Tetragonal KIn3P2Te2 from first principles

This crystal was derived from AgIn3P2Te2 (P-4m2; itself a constructed crystal) by replacing Ag by K.

How was it computed?
GPAW relaxed the cell in PBEsol, with GPAW's PBE PAW data sets, plane waves to 550 eV, Gaussian smearing of 0.02 eV. That geometry also served for the hybrid HSE06 (VASP). A copy was also relaxed with the machine-learned potential SevenNet-l3i5.

Computing times, on virtual CPUs of a shared Intel Xeon server
Method | k-points | One run
PBEsol (GPAW) | 6×6×2 | 2.2 min on 2 CPUs
r2SCAN (VASP) | 6×6×2 | not given
CAM-B3LYP (VASP) | 3×3×1 | not given
HSE06 (VASP) | 3×3×1 | not given
SevenNet-l3i5 | n/a | under 1 s on 1 CPU
One run is the wall time to compute the 8-atom cell from scratch, at fixed geometry with those k-points, plus any analysis of its bands, orbitals and charges, which differs between methods.

A machine-learned potential finds that this structure, once disturbed, distorts and gains at least 43 meV per atom. Spin-orbit coupling is left out of the properties listed below, though the crystal holds Te. The formation energy's elemental references include orthorhombic P.

Where are the atoms?
The crystal is tetragonal (P-4m2). Its primitive cell in fractional coordinates:
a, b, c = 4.291, 4.291, 14.252 Å; α, β, γ = 90°, 90°, 90°
P 0 0.5 0.401
P 0.5 0 0.599
K 0 0 0
In 0 0 0.5
In 0.5 0.5 0.3019
In 0.5 0.5 0.6981
Te 0 0.5 0.8202
Te 0.5 0 0.1798

K has 4 Te at 3.34 Å.

What is known of its stability?
At 0 K, PBEsol finds it unstable against strain.

What does the calculation predict?
Property | PBEsol | HSE06 | SevenNet-l3i5
Band gap (eV) | 0.22 | 1.13 | n/a
Formation energy (eV/atom) | −0.356 | n/a | −0.445
Volume per atom (Å³) | 32.80 | n/a | 34.94
Highest TO phonon at Γ (cm⁻¹) | 305 | n/a | 316

CAM-B3LYP typically makes a semiconductor's gap 2.5 eV too wide. The hybrid CAM-B3LYP in the program VASP disagrees on the band gap, giving 3.68 eV.